Relaxed structures: Im-3m Na(100) on I4/mcm W2B(211)

4 cells of Na(100) on 2 of W2B(211), with [010] along [11-3]; the film is strained by −2.0% and −3.2% in the plane and +4.3% along its normal. The learned potential PET-MAD placed the film on the substrate, for up to three pairs of terminations. DFT then relaxed up to 6 Å on each side of the interface, with the rest of the substrate held and the rest of the film rigid, and the same atoms of each slab alone.

The interface (B24Na24W48), relaxed in r2SCAN+rVV10:
96
Lattice="3.6976 7.2473 0 -5.4687 7.2473 0 0 0 38.4" pbc="T T F"
B 0.942 3.391 6.902
B 0.056 10.638 6.902
W -1.242 6.94 7.127
W 3.341 6.94 7.127
W -1.359 3.904 7.24
W -2.245 11.151 7.24
B -0.114 2.01 7.322
B -0.999 9.258 7.322
W -3.366 8.649 7.376
W 1.217 8.649 7.376
W -3.578 5.61 7.581
W 1.005 5.61 7.581
B -2.519 7.131 9.034
B 2.064 7.131 9.034
W 0.876 3.412 9.197
W -0.01 10.659 9.197
W -4.766 7.669 9.406
W -0.183 7.668 9.406
W -1.306 5.152 9.464
W -2.192 12.4 9.464
W -1.438 2.178 9.755
W -2.324 9.425 9.755
B -3.567 5.696 9.936
B 1.016 5.696 9.936
B -0.362 3.785 11.18
B -1.248 11.033 11.18
W -2.463 7.218 11.322
W 2.12 7.218 11.322
W -2.604 4.214 11.644
W 1.979 4.214 11.644
W 0.79 1.816 11.691
W -0.096 9.064 11.691
W -0.188 6.051 12.042
W -1.073 13.299 12.042
B -1.502 2.155 12.217
B -2.387 9.402 12.217
B -3.62 7.693 13.316
B 0.963 7.693 13.316
W -0.351 3.796 13.491
W -1.236 11.043 13.491
W -0.433 0.785 13.835
W -1.321 8.031 13.829
W -2.555 5.639 13.894
W 2.029 5.643 13.893
W -3.537 9.865 14.244
W 1.05 9.864 14.248
B -0.224 6.028 14.389
B -1.118 13.268 14.394
B -1.529 4.205 15.585
B -2.411 11.469 15.569
W -3.699 7.646 15.746
W 0.882 7.648 15.759
W -0.382 2.192 16.141
W 0.791 4.677 16.063
W -1.269 9.446 16.116
W -0.096 11.926 16.066
W -1.404 6.461 16.354
W 3.179 6.474 16.367
B -3.54 9.917 16.552
B 1.053 9.923 16.559
W -1.556 4.236 17.932
W -2.445 11.48 17.907
B -4.994 7.874 18.109
B -0.413 7.85 18.101
W -2.633 8.459 18.178
W 1.942 8.46 18.217
W -3.765 5.917 18.346
W 0.82 5.914 18.343
W 0.698 2.957 18.473
W -0.217 10.162 18.453
B -1.473 6.434 18.611
B 3.126 6.453 18.644
Na -0.539 7.618 20.725
Na -4.613 8.021 20.715
Na -2.139 11.956 20.786
Na -2.116 3.648 20.864
Na 0.581 4.241 22.408
Na 2.119 7.812 22.925
Na -3.213 6.064 23.116
Na -1.398 9.674 23.148
Na -4.245 8.836 25.034
Na -2.213 3.331 25.071
Na -0.435 6.83 25.083
Na -2.352 12.421 25.089
Na 0.429 4.229 27.286
Na -3.23 6.041 27.286
Na 2.278 7.853 27.286
Na -1.381 9.665 27.286
Na -2.322 3.322 29.442
Na -0.474 6.945 29.442
Na -4.132 8.757 29.442
Na -2.283 12.381 29.442
Na 0.439 4.229 31.701
Na -3.22 6.041 31.701
Na 2.287 7.853 31.701
Na -1.371 9.665 31.701

The strained slab of Im-3m Na(100) alone (Na24), relaxed in r2SCAN+rVV10:
24
Lattice="3.6976 7.2473 0 -5.4687 7.2473 0 0 0 24" pbc="T T F"
Na -2.296 3.329 6.511
Na -0.447 6.952 6.511
Na -4.106 8.764 6.511
Na -2.257 12.388 6.511
Na 0.451 4.234 8.77
Na -3.207 6.046 8.77
Na 2.3 7.858 8.77
Na -1.359 9.67 8.77
Na -2.306 3.328 10.928
Na -0.457 6.951 10.928
Na -4.116 8.763 10.928
Na -2.267 12.387 10.928
Na 0.447 4.235 13.074
Na -3.212 6.047 13.074
Na 2.296 7.858 13.074
Na -1.363 9.67 13.074
Na -2.305 3.328 15.23
Na -0.456 6.951 15.23
Na -4.114 8.763 15.23
Na -2.266 12.387 15.23
Na 0.456 4.235 17.489
Na -3.203 6.047 17.489
Na 2.305 7.859 17.489
Na -1.354 9.671 17.489
